Relaxed structures from a DFT study of OH on an outer site of N in free-standing monolayer MoSi2N4

They can include metastable forms and reference structures, such as a clean host or a free molecule. Learned potentials proposed many of the starting structures, and made any amorphous part.

A slab (HMo36N143OSi72, charge -1, net moment 1 μB), relaxed in r2SCAN+rVV10:
253
Lattice="17.3378 0 0 -8.6689 15.015 0 0 0 23" pbc="T T F"
N 7.217 0.838 7.347
N 10.111 0.835 7.333
N 13.003 0.834 7.331
N 15.896 0.837 7.337
N 0.002 3.337 7.344
N 5.777 3.336 7.35
N 8.668 3.337 7.334
N 11.559 3.337 7.332
N 14.449 3.338 7.332
N -1.444 5.839 7.335
N 1.445 5.834 7.346
N 4.334 5.832 7.347
N 7.224 5.839 7.334
N 10.115 5.84 7.332
N 13.004 5.84 7.332
N -2.89 8.342 7.334
N 0 8.34 7.336
N 2.888 8.338 7.337
N 5.778 8.34 7.333
N 8.669 8.342 7.332
N 11.559 8.343 7.332
N -4.335 10.845 7.335
N -1.447 10.846 7.335
N 1.443 10.843 7.335
N 4.332 10.843 7.333
N 7.223 10.845 7.331
N 10.115 10.845 7.332
N -5.778 13.349 7.344
N -0.004 13.348 7.337
N 2.887 13.346 7.333
N 5.779 13.347 7.33
N 8.672 13.349 7.337
N -2.894 13.351 7.346
N 1.45 0.838 7.357
N 4.329 0.838 7.363
N 2.89 3.331 7.363
Si 8.667 1.67 7.84
Si 11.557 1.669 7.835
Si 14.448 1.669 7.834
Si -1.444 4.171 7.838
Si 7.223 4.171 7.841
Si 10.114 4.172 7.836
Si 13.004 4.172 7.836
Si -2.889 6.674 7.838
Si 0 6.672 7.841
Si 2.89 6.67 7.846
Si 5.779 6.671 7.84
Si 8.669 6.674 7.836
Si 11.559 6.674 7.836
Si -4.334 9.177 7.837
Si -1.445 9.176 7.838
Si 1.444 9.174 7.839
Si 4.333 9.174 7.838
Si 7.223 9.175 7.835
Si 10.114 9.177 7.836
Si -5.779 11.68 7.838
Si -2.891 11.68 7.841
Si -0.002 11.679 7.839
Si 2.888 11.678 7.837
Si 5.778 11.678 7.834
Si 8.669 11.679 7.834
Si -1.448 14.183 7.846
Si 1.442 14.182 7.838
Si 4.333 14.181 7.834
Si 7.224 14.181 7.833
Si 0.003 1.67 7.85
Si 2.889 1.669 7.879
Si 5.775 1.671 7.863
Si 1.446 4.168 7.859
Si 4.334 4.167 7.863
Si -7.222 14.183 7.85
Si -4.337 14.184 7.859
N 0.007 1.669 9.579
N 2.89 1.669 9.619
N 5.765 1.673 9.593
N 8.668 1.668 9.57
N 11.559 1.67 9.565
N 14.444 1.67 9.565
N -1.443 4.173 9.569
N 1.449 4.162 9.589
N 4.33 4.157 9.593
N 7.227 4.173 9.57
N 10.114 4.174 9.566
N 13.004 4.171 9.566
N -2.89 6.675 9.568
N 0.001 6.67 9.571
N 2.891 6.672 9.576
N 5.779 6.673 9.57
N 8.671 6.673 9.566
N 11.562 6.676 9.567
N -4.334 9.175 9.568
N -1.443 9.177 9.568
N 1.443 9.176 9.57
N 4.333 9.173 9.569
N 7.225 9.176 9.565
N 10.114 9.177 9.566
N -5.778 11.68 9.569
N -2.892 11.681 9.571
N -0.001 11.678 9.57
N 2.889 11.679 9.568
N 5.775 11.678 9.565
N 8.668 11.675 9.565
N -7.221 14.188 9.579
N -4.34 14.19 9.589
N -1.446 14.184 9.576
N 1.441 14.182 9.569
N 4.331 14.178 9.565
N 7.22 14.179 9.563
Mo 5.781 0.001 10.824
Mo 8.669 0.002 10.814
Mo 11.557 0.001 10.809
Mo 14.443 -0.001 10.807
Mo 7.226 2.507 10.814
Mo 10.115 2.505 10.809
Mo 13.001 2.504 10.808
Mo 15.887 2.505 10.807
Mo -2.889 5.006 10.812
Mo 0 5.004 10.815
Mo 2.891 5.007 10.824
Mo 5.783 5.005 10.814
Mo 8.672 5.007 10.81
Mo 11.56 5.007 10.809
Mo -4.333 7.509 10.811
Mo -1.445 7.508 10.811
Mo 1.445 7.508 10.815
Mo 4.335 7.508 10.814
Mo 7.226 7.508 10.809
Mo 10.116 7.509 10.809
Mo -5.778 10.011 10.812
Mo -2.89 10.011 10.811
Mo 0 10.01 10.812
Mo 2.889 10.01 10.812
Mo 5.778 10.009 10.809
Mo 8.669 10.008 10.808
Mo -4.336 12.514 10.815
Mo -1.445 12.513 10.815
Mo 1.444 12.513 10.812
Mo 4.332 12.512 10.809
Mo 7.22 12.509 10.807
Mo 10.112 12.507 10.807
Mo 8.659 15.01 10.802
Mo 2.888 0.014 10.858
Mo 1.456 2.495 10.858
Mo 4.319 2.494 10.872
N -0.019 1.656 12.04
N -7.245 14.171 12.04
N 5.799 1.672 12.061
N 8.675 1.671 12.054
N 11.56 1.671 12.052
N 14.44 1.669 12.051
N -1.443 4.169 12.058
N 1.438 4.182 12.063
N 4.347 4.187 12.061
N 7.233 4.176 12.056
N 10.116 4.174 12.052
N 13.004 4.17 12.053
N -2.89 6.675 12.055
N -0.003 6.673 12.055
N 2.892 6.679 12.062
N 5.784 6.678 12.054
N 8.673 6.675 12.052
N 11.562 6.676 12.053
N -4.334 9.176 12.055
N -1.444 9.177 12.054
N 1.443 9.177 12.056
N 4.335 9.175 12.055
N 7.226 9.177 12.051
N 10.113 9.178 12.053
N -5.78 11.681 12.058
N -2.892 11.677 12.055
N 0 11.677 12.056
N 2.89 11.679 12.054
N 5.776 11.678 12.052
N 8.665 11.672 12.051
N -4.328 14.17 12.063
N -1.439 14.181 12.062
N 1.444 14.182 12.055
N 4.332 14.179 12.052
N 7.218 14.178 12.051
N 2.865 1.655 12.211
Si -0.085 1.673 13.729
Si -7.263 14.106 13.729
Si 5.816 1.671 13.783
Si 8.683 1.671 13.784
Si 11.556 1.67 13.781
Si 14.423 1.668 13.78
Si -1.442 4.169 13.787
Si 1.459 4.188 13.785
Si 4.354 4.202 13.783
Si 7.233 4.177 13.787
Si 10.118 4.175 13.783
Si 13.004 4.174 13.783
Si -2.888 6.673 13.785
Si 0 6.679 13.785
Si 2.893 6.679 13.793
Si 5.788 6.685 13.784
Si 8.674 6.676 13.783
Si 11.562 6.676 13.783
Si -4.334 9.178 13.785
Si -1.445 9.176 13.784
Si 1.444 9.177 13.787
Si 4.333 9.176 13.786
Si 7.224 9.173 13.781
Si 10.116 9.176 13.783
Si -5.78 11.683 13.787
Si -2.885 11.676 13.785
Si 0 11.678 13.787
Si 2.886 11.677 13.785
Si 5.771 11.672 13.782
Si 8.656 11.657 13.78
Si -4.313 14.186 13.785
Si -1.439 14.181 13.793
Si 1.444 14.18 13.786
Si 4.324 14.177 13.782
Si 7.201 14.168 13.776
O 1.253 0.724 14.171
Si 2.938 1.697 14.213
N 4.439 0.8 14.297
N 7.255 0.835 14.293
N 10.121 0.833 14.289
N 12.993 0.83 14.289
N 15.862 0.824 14.287
N 0.014 3.309 14.284
N 5.791 3.344 14.288
N 8.678 3.34 14.288
N 11.562 3.338 14.287
N 14.449 3.334 14.289
N 2.912 3.446 14.297
N -1.442 5.835 14.291
N 7.232 5.846 14.288
N 10.119 5.843 14.287
N 13.005 5.84 14.289
N 1.438 5.854 14.293
N 4.35 5.866 14.293
N -2.89 8.342 14.289
N -0.002 8.345 14.29
N 2.889 8.348 14.293
N 5.782 8.35 14.289
N 8.671 8.345 14.287
N 11.56 8.344 14.289
N -4.337 10.849 14.291
N -1.444 10.841 14.29
N 1.443 10.844 14.291
N 4.33 10.843 14.29
N 7.215 10.838 14.289
N 10.111 10.847 14.289
N -2.881 13.335 14.293
N 0.004 13.343 14.293
N 2.886 13.344 14.29
N 5.767 13.34 14.289
N 8.645 13.326 14.287
N -5.796 13.373 14.284
H 2.637 1.523 15.67

A slab (HMo36N143OSi72, charge -2), relaxed in r2SCAN+rVV10:
253
Lattice="17.3378 0 0 -8.6689 15.015 0 0 0 23" pbc="T T F"
N 4.336 0.833 7.044
N 7.228 0.833 7.046
N 2.89 3.336 7.049
N 5.782 3.336 7.04
N 8.676 3.334 7.043
N 4.334 5.839 7.037
N 7.228 5.837 7.035
N 10.121 5.834 7.041
N 2.888 8.341 7.043
N 5.778 8.341 7.033
N 8.672 8.338 7.034
N 11.565 8.335 7.042
N -4.331 10.839 7.043
N -1.444 10.841 7.05
N 1.444 10.844 7.049
N 4.333 10.845 7.043
N 7.222 10.843 7.035
N 10.116 10.841 7.037
N -5.777 13.344 7.041
N -2.888 13.345 7.047
N 8.669 13.345 7.045
N 1.446 0.834 7.052
N 10.122 0.834 7.053
N 13.014 0.834 7.066
N 15.899 0.833 7.066
N 0.005 3.332 7.067
N 11.569 3.332 7.054
N 14.458 3.33 7.07
N -1.439 5.829 7.065
N 1.446 5.836 7.053
N 13.012 5.831 7.054
N -2.885 8.334 7.051
N 0.001 8.337 7.052
N 0.002 13.347 7.05
N 2.893 13.348 7.053
N 5.782 13.347 7.051
Si 7.228 4.168 7.548
Si 5.78 6.672 7.543
Si 8.674 6.67 7.544
Si 4.334 9.176 7.549
Si 7.225 9.174 7.542
Si 10.118 9.172 7.546
Si 8.669 11.677 7.549
Si 0.006 1.665 7.584
Si 2.89 1.668 7.563
Si 5.78 1.667 7.555
Si 8.674 1.666 7.557
Si 11.568 1.666 7.569
Si 14.46 1.665 7.59
Si -1.436 4.162 7.59
Si 1.448 4.167 7.575
Si 4.335 4.17 7.552
Si 10.122 4.166 7.555
Si 13.014 4.164 7.571
Si -2.883 6.666 7.568
Si 0.003 6.668 7.569
Si 2.89 6.672 7.556
Si 11.567 6.667 7.555
Si -4.33 9.171 7.556
Si -1.443 9.172 7.561
Si 1.445 9.174 7.558
Si -5.778 11.677 7.551
Si -2.889 11.677 7.558
Si 0 11.678 7.559
Si 2.89 11.679 7.558
Si 5.78 11.678 7.554
Si -7.223 14.18 7.559
Si -4.335 14.181 7.556
Si -1.445 14.181 7.559
Si 1.448 14.18 7.562
Si 4.34 14.18 7.569
Si 7.228 14.179 7.573
N 0.01 1.663 9.311
N 2.891 1.668 9.286
N 5.781 1.669 9.281
N 8.673 1.665 9.285
N 11.569 1.665 9.296
N 14.471 1.663 9.317
N -1.429 4.153 9.316
N 1.446 4.172 9.3
N 4.338 4.176 9.277
N 7.233 4.168 9.274
N 10.126 4.164 9.283
N 13.018 4.161 9.298
N -2.881 6.665 9.295
N 0.002 6.671 9.296
N 2.889 6.677 9.283
N 5.783 6.675 9.269
N 8.679 6.667 9.271
N 11.57 6.665 9.283
N -4.329 9.173 9.284
N -1.445 9.176 9.289
N 1.442 9.178 9.286
N 4.331 9.177 9.277
N 7.223 9.171 9.268
N 10.12 9.168 9.273
N -5.777 11.674 9.277
N -2.892 11.68 9.286
N -0.004 11.68 9.288
N 2.886 11.679 9.286
N 5.775 11.677 9.281
N 8.664 11.67 9.273
N -7.223 14.178 9.28
N -4.337 14.182 9.283
N -1.449 14.182 9.287
N 1.444 14.181 9.29
N 4.337 14.18 9.296
N 7.222 14.179 9.297
Mo 0.011 -0.001 10.547
Mo 2.886 0 10.53
Mo 5.771 0.003 10.532
Mo 8.665 0 10.533
Mo 4.337 2.508 10.524
Mo 7.225 2.502 10.526
Mo 10.119 2.498 10.533
Mo 13.019 2.495 10.549
Mo -2.876 4.995 10.548
Mo 2.895 5.008 10.532
Mo 5.789 5.008 10.514
Mo 8.678 5.001 10.52
Mo 11.57 4.998 10.533
Mo -4.328 7.504 10.532
Mo -1.442 7.507 10.539
Mo 1.446 7.509 10.534
Mo 4.337 7.509 10.521
Mo 7.23 7.504 10.511
Mo 10.122 7.501 10.52
Mo -5.778 10.008 10.524
Mo -2.892 10.013 10.532
Mo -0.003 10.013 10.533
Mo 2.888 10.011 10.529
Mo 5.779 10.006 10.52
Mo 8.67 9.999 10.513
Mo -4.341 12.517 10.531
Mo -1.451 12.516 10.533
Mo 1.441 12.513 10.533
Mo 4.333 12.51 10.534
Mo 7.223 12.506 10.53
Mo 10.11 12.504 10.516
Mo 2.891 15.012 10.539
Mo -1.408 2.481 10.589
Mo 1.449 2.493 10.552
Mo 0.008 5.001 10.552
Mo 5.786 15.009 10.55
N 2.907 1.685 11.765
N 5.774 1.675 11.774
N 8.665 1.668 11.776
N 11.559 1.664 11.783
N 14.458 1.656 11.804
N -1.432 4.169 11.802
N 1.461 4.179 11.789
N 4.357 4.189 11.762
N 7.233 4.174 11.763
N 10.12 4.168 11.773
N 13.012 4.166 11.787
N -2.887 6.674 11.782
N 0.003 6.682 11.784
N 2.898 6.681 11.772
N 5.792 6.678 11.757
N 8.676 6.669 11.76
N 11.564 6.669 11.772
N -4.336 9.178 11.774
N -1.448 9.182 11.779
N 1.443 9.181 11.777
N 4.336 9.175 11.768
N 7.226 9.163 11.756
N 10.115 9.166 11.761
N -5.788 11.677 11.77
N -2.899 11.685 11.776
N -0.008 11.682 11.778
N 2.884 11.677 11.777
N 5.777 11.668 11.771
N 8.665 11.651 11.76
N -7.23 14.147 11.751
N -4.348 14.188 11.776
N -1.456 14.185 11.777
N 1.437 14.18 11.779
N 4.328 14.174 11.784
N 7.226 14.164 11.787
N 0.073 1.624 11.852
Si 5.722 1.684 13.512
Si 8.65 1.669 13.509
Si 11.567 1.662 13.518
Si 2.752 1.803 13.522
Si -1.389 4.126 13.549
Si 1.437 4.171 13.546
Si 4.363 4.225 13.497
Si 7.231 4.173 13.496
Si 10.125 4.165 13.506
Si 13.031 4.155 13.522
Si -2.879 6.668 13.517
Si -0.004 6.676 13.522
Si 2.887 6.686 13.508
Si 5.79 6.689 13.489
Si 8.678 6.669 13.492
Si 11.57 6.667 13.505
Si -4.344 9.191 13.508
Si -1.459 9.189 13.513
Si 1.433 9.185 13.511
Si 4.327 9.18 13.501
Si 7.217 9.16 13.488
Si 10.115 9.169 13.494
Si 8.638 11.631 13.496
Si -5.821 11.719 13.508
Si -2.925 11.707 13.511
Si -0.023 11.691 13.511
Si 2.876 11.684 13.51
Si 5.768 11.675 13.506
Si -7.405 14.238 13.503
Si -4.423 14.231 13.519
Si -1.488 14.197 13.512
Si 1.426 14.186 13.513
Si 4.33 14.182 13.521
Si 7.222 14.188 13.539
Si 14.512 1.643 13.55
Si 0.401 1.451 13.888
N 10.1 0.839 14.013
N 13 0.832 14.019
N 4.259 0.885 14.003
N 7.191 0.851 14.008
N 8.673 3.34 14.006
N 11.565 3.334 14.015
N 14.463 3.327 14.027
N 0.032 3.354 14.046
N 5.791 3.359 14
N 2.952 3.472 14.027
N -1.444 5.841 14.018
N 7.232 5.845 13.994
N 10.12 5.836 14.003
N 13.009 5.834 14.014
N 1.448 5.875 14.013
N 4.357 5.889 13.999
N 5.776 8.345 13.998
N 8.668 8.333 13.993
N 11.557 8.336 14.005
N -2.901 8.35 14.012
N -0.013 8.359 14.015
N 2.883 8.359 14.008
N 4.317 10.843 14.008
N 7.194 10.803 13.998
N 10.1 10.824 13.998
N -4.365 10.863 14.006
N -1.472 10.863 14.011
N 1.425 10.856 14.012
N 8.587 13.231 14.029
N 2.868 13.349 14.015
N 5.752 13.327 14.011
N -5.862 13.385 13.998
N -2.944 13.377 14.006
N -0.031 13.36 14.012
N 15.888 0.794 14.064
O 0.666 1.262 15.588
H -0.125 0.871 15.967

A slab (HMo36N143OSi72, charge -2), relaxed in r2SCAN+rVV10:
253
Lattice="17.3378 0 0 -8.6689 15.015 0 0 0 23" pbc="T T F"
N 10.111 0.835 7.337
N 13.003 0.834 7.335
N 15.897 0.837 7.343
N 0.002 3.337 7.349
N 8.668 3.338 7.338
N 11.559 3.337 7.335
N 14.449 3.338 7.337
N -1.444 5.839 7.339
N 7.224 5.839 7.338
N 10.114 5.84 7.335
N 13.004 5.84 7.336
N -2.89 8.342 7.338
N 0 8.34 7.339
N 2.888 8.338 7.341
N 5.778 8.34 7.337
N 8.669 8.343 7.336
N 11.559 8.343 7.336
N -4.335 10.845 7.339
N -1.447 10.845 7.339
N 1.442 10.843 7.339
N 4.332 10.843 7.337
N 7.223 10.845 7.335
N 10.114 10.845 7.337
N -5.778 13.349 7.349
N -0.004 13.348 7.341
N 2.887 13.346 7.337
N 5.778 13.347 7.335
N 8.672 13.349 7.343
N 1.45 0.838 7.363
N 4.329 0.838 7.369
N 7.217 0.838 7.352
N 2.89 3.331 7.369
N 5.777 3.336 7.355
N 1.445 5.834 7.351
N 4.334 5.832 7.352
N -2.895 13.351 7.351
Si 11.557 1.669 7.847
Si 14.448 1.669 7.847
Si 10.114 4.172 7.848
Si 13.004 4.172 7.848
Si -2.889 6.674 7.85
Si 8.669 6.674 7.848
Si 11.559 6.674 7.848
Si -4.334 9.177 7.85
Si 7.223 9.175 7.847
Si 10.114 9.176 7.848
Si 2.887 11.678 7.85
Si 5.778 11.678 7.847
Si 8.669 11.679 7.847
Si 4.333 14.181 7.847
Si 7.224 14.181 7.846
Si 0.003 1.67 7.864
Si 2.89 1.669 7.893
Si 5.775 1.671 7.876
Si 8.667 1.67 7.853
Si -1.444 4.171 7.851
Si 1.446 4.168 7.872
Si 4.334 4.167 7.876
Si 7.224 4.171 7.853
Si 0 6.672 7.854
Si 2.889 6.67 7.859
Si 5.779 6.671 7.853
Si -1.445 9.176 7.85
Si 1.444 9.174 7.852
Si 4.333 9.174 7.851
Si -5.779 11.68 7.851
Si -2.891 11.68 7.854
Si -0.002 11.679 7.852
Si -7.221 14.183 7.864
Si -4.337 14.184 7.872
Si -1.448 14.183 7.859
Si 1.442 14.182 7.85
N 0.008 1.672 9.589
N 2.89 1.669 9.629
N 5.766 1.673 9.603
N 8.668 1.67 9.579
N 11.557 1.669 9.574
N 14.445 1.669 9.574
N -1.445 4.172 9.578
N 1.451 4.161 9.599
N 4.331 4.158 9.603
N 7.225 4.172 9.579
N 10.116 4.173 9.575
N 13.004 4.173 9.575
N -2.889 6.674 9.577
N 0.001 6.672 9.58
N 2.89 6.671 9.585
N 5.78 6.673 9.579
N 8.671 6.675 9.575
N 11.561 6.675 9.576
N -4.334 9.177 9.577
N -1.445 9.176 9.577
N 1.444 9.175 9.579
N 4.333 9.174 9.578
N 7.223 9.175 9.574
N 10.116 9.176 9.575
N -5.778 11.678 9.578
N -2.891 11.681 9.58
N -0.002 11.679 9.579
N 2.887 11.678 9.577
N 5.776 11.677 9.574
N 8.667 11.676 9.574
N -7.218 14.187 9.589
N -4.341 14.192 9.599
N -1.447 14.183 9.585
N 1.442 14.181 9.578
N 4.331 14.18 9.574
N 7.218 14.178 9.573
Mo 5.782 0.001 10.832
Mo 8.669 0.002 10.822
Mo 11.556 0.001 10.817
Mo 14.443 -0.001 10.815
Mo 7.226 2.507 10.822
Mo 10.115 2.505 10.817
Mo 13 2.504 10.816
Mo 15.887 2.506 10.814
Mo -2.889 5.007 10.82
Mo 0 5.004 10.823
Mo 2.891 5.007 10.832
Mo 5.784 5.005 10.822
Mo 8.672 5.007 10.818
Mo 11.56 5.007 10.817
Mo -4.333 7.509 10.819
Mo -1.445 7.508 10.819
Mo 1.445 7.508 10.823
Mo 4.335 7.508 10.822
Mo 7.226 7.508 10.817
Mo 10.116 7.509 10.817
Mo -5.778 10.01 10.82
Mo -2.89 10.01 10.819
Mo 0 10.01 10.82
Mo 2.889 10.009 10.82
Mo 5.778 10.009 10.817
Mo 8.669 10.007 10.816
Mo -4.336 12.514 10.823
Mo -1.445 12.513 10.823
Mo 1.443 12.513 10.82
Mo 4.332 12.512 10.817
Mo 7.22 12.509 10.815
Mo 10.113 12.506 10.814
Mo 8.659 15.01 10.809
Mo 2.889 0.015 10.866
Mo 1.457 2.495 10.866
Mo 4.319 2.494 10.881
N -0.02 1.659 12.045
N -7.243 14.169 12.045
N 5.801 1.671 12.068
N 8.675 1.673 12.06
N 11.558 1.67 12.058
N 14.441 1.668 12.057
N -1.445 4.169 12.064
N 1.439 4.182 12.069
N 4.347 4.189 12.068
N 7.232 4.176 12.063
N 10.117 4.174 12.059
N 13.004 4.172 12.06
N -2.888 6.674 12.062
N -0.003 6.675 12.062
N 2.89 6.678 12.068
N 5.786 6.678 12.06
N 8.673 6.676 12.059
N 11.561 6.675 12.06
N -4.334 9.178 12.062
N -1.446 9.176 12.061
N 1.444 9.177 12.063
N 4.335 9.177 12.062
N 7.225 9.175 12.058
N 10.115 9.177 12.06
N -5.781 11.68 12.064
N -2.89 11.676 12.061
N 0 11.678 12.063
N 2.888 11.678 12.061
N 5.777 11.677 12.059
N 8.665 11.673 12.057
N -4.329 14.171 12.069
N -1.441 14.18 12.068
N 1.445 14.182 12.062
N 4.331 14.181 12.059
N 7.216 14.177 12.057
N 2.864 1.654 12.222
Si -0.086 1.673 13.731
Si -7.264 14.105 13.73
Si 5.817 1.671 13.786
Si 8.684 1.671 13.788
Si 11.556 1.67 13.785
Si 14.423 1.668 13.782
Si -1.442 4.169 13.79
Si 1.46 4.188 13.787
Si 4.355 4.203 13.786
Si 7.234 4.177 13.79
Si 10.119 4.175 13.786
Si 13.004 4.174 13.786
Si -2.888 6.673 13.788
Si 0 6.679 13.788
Si 2.893 6.68 13.796
Si 5.789 6.685 13.788
Si 8.674 6.676 13.786
Si 11.562 6.676 13.787
Si -4.334 9.178 13.788
Si -1.445 9.176 13.787
Si 1.444 9.177 13.79
Si 4.333 9.176 13.79
Si 7.224 9.173 13.785
Si 10.116 9.176 13.786
Si -5.78 11.682 13.789
Si -2.885 11.676 13.788
Si 0 11.678 13.79
Si 2.886 11.677 13.788
Si 5.771 11.672 13.785
Si 8.656 11.657 13.782
Si -4.313 14.186 13.787
Si -1.438 14.181 13.796
Si 1.444 14.18 13.789
Si 4.324 14.177 13.785
Si 7.2 14.168 13.778
O 1.251 0.722 14.176
Si 2.938 1.697 14.197
N 4.44 0.799 14.305
N 7.256 0.834 14.304
N 10.122 0.833 14.301
N 12.993 0.83 14.301
N 15.862 0.825 14.297
N 0.014 3.309 14.294
N 5.792 3.344 14.298
N 8.679 3.341 14.3
N 11.562 3.338 14.299
N 14.448 3.334 14.3
N 2.912 3.447 14.305
N -1.442 5.835 14.302
N 7.232 5.846 14.3
N 10.119 5.843 14.299
N 13.005 5.84 14.301
N 1.438 5.854 14.303
N 4.35 5.867 14.304
N -2.89 8.342 14.301
N -0.003 8.345 14.302
N 2.889 8.348 14.305
N 5.782 8.35 14.301
N 8.671 8.345 14.298
N 11.56 8.344 14.301
N -4.337 10.85 14.302
N -1.444 10.841 14.301
N 1.443 10.844 14.303
N 4.33 10.844 14.302
N 7.215 10.838 14.3
N 10.111 10.847 14.299
N -2.88 13.334 14.303
N 0.005 13.343 14.305
N 2.886 13.344 14.302
N 5.766 13.34 14.3
N 8.644 13.326 14.296
N -5.797 13.373 14.293
H 2.637 1.523 15.665
